Relaxed structures: MoS2 on GeH

In the stack, the two sheets are strained by up to about 3% to share a cell.

The stack (Ge24H24Mo19S38), relaxed in r2SCAN+rVV10:
105
Lattice="13.8448 0 0 -6.9224 11.9899 0 0 0 23.6014" pbc="T T F"
H -0.001 0 7
H 6.922 0 7
H 3.462 1.999 7
H 10.383 1.998 7
H 0 3.997 7
H 6.923 3.997 7
H -3.461 5.994 7
H 3.462 5.996 7
H 0 7.993 7
H 6.923 7.993 7
H -3.461 9.991 7
H 3.461 9.992 7
Ge 0 0 8.538
Ge 6.922 0 8.538
Ge 3.461 1.999 8.538
Ge 10.383 1.998 8.538
Ge 0 3.997 8.538
Ge 6.922 3.997 8.538
Ge -3.461 5.995 8.538
Ge 3.461 5.995 8.538
Ge 0 7.993 8.538
Ge 6.922 7.993 8.538
Ge -3.461 9.991 8.538
Ge 3.461 9.992 8.538
Ge 2.308 0 9.274
Ge 9.229 0 9.279
Ge 5.77 1.999 9.278
Ge 12.689 1.999 9.277
Ge 2.307 3.998 9.277
Ge 9.229 3.997 9.28
Ge -1.154 5.995 9.279
Ge 5.769 5.995 9.279
Ge -4.614 7.992 9.278
Ge 2.307 7.993 9.279
Ge -1.153 9.992 9.278
Ge 5.768 9.99 9.277
H 2.309 0 10.81
H 9.229 0 10.817
H 5.771 2.001 10.815
H 12.687 1.999 10.813
H 2.307 4 10.814
H 9.229 3.997 10.818
H -1.154 5.995 10.817
H 5.769 5.995 10.817
H -4.613 7.99 10.815
H 2.307 7.993 10.818
H -1.151 9.991 10.815
H 5.767 9.989 10.813
S 10.514 0.592 13.489
S 5.042 1.218 13.493
S -0.413 1.853 13.497
S 7.961 2.483 13.485
S 2.497 3.11 13.494
S 10.878 3.746 13.486
S 5.411 4.376 13.487
S -0.054 5.007 13.489
S 8.327 5.64 13.485
S 2.861 6.267 13.486
S -2.606 6.903 13.486
S 5.775 7.535 13.487
S 0.308 8.163 13.486
S 8.686 8.797 13.494
S 3.227 9.428 13.487
S -2.245 10.056 13.492
S 6.142 10.691 13.498
S 0.673 11.317 13.486
S -4.792 11.948 13.503
Mo 8.69 0.801 15.043
Mo 11.605 2.064 15.046
Mo 6.139 2.694 15.043
Mo 0.675 3.326 15.048
Mo 9.055 3.956 15.042
Mo 3.59 4.587 15.045
Mo -1.876 5.219 15.043
Mo 6.504 5.85 15.042
Mo 1.039 6.48 15.043
Mo 9.418 7.112 15.044
Mo 3.953 7.742 15.043
Mo -1.512 8.374 15.045
Mo 6.867 9.005 15.048
Mo 1.403 9.636 15.043
Mo 4.318 10.899 15.046
Mo -1.148 11.528 15.046
Mo 0.31 0.171 15.053
Mo 3.225 1.431 15.051
Mo -4.063 10.266 15.05
S 10.512 0.591 16.6
S 5.048 1.221 16.602
S -0.419 1.854 16.603
S 7.961 2.484 16.598
S 2.496 3.116 16.602
S 10.876 3.747 16.599
S 5.411 4.377 16.599
S -0.055 5.009 16.6
S 8.325 5.638 16.598
S 2.86 6.27 16.599
S -2.605 6.9 16.599
S 5.775 7.531 16.6
S 0.31 8.163 16.599
S 8.69 8.794 16.602
S 3.225 9.425 16.599
S -2.241 10.057 16.602
S 6.138 10.688 16.604
S 0.675 11.319 16.599
S -4.79 11.948 16.606
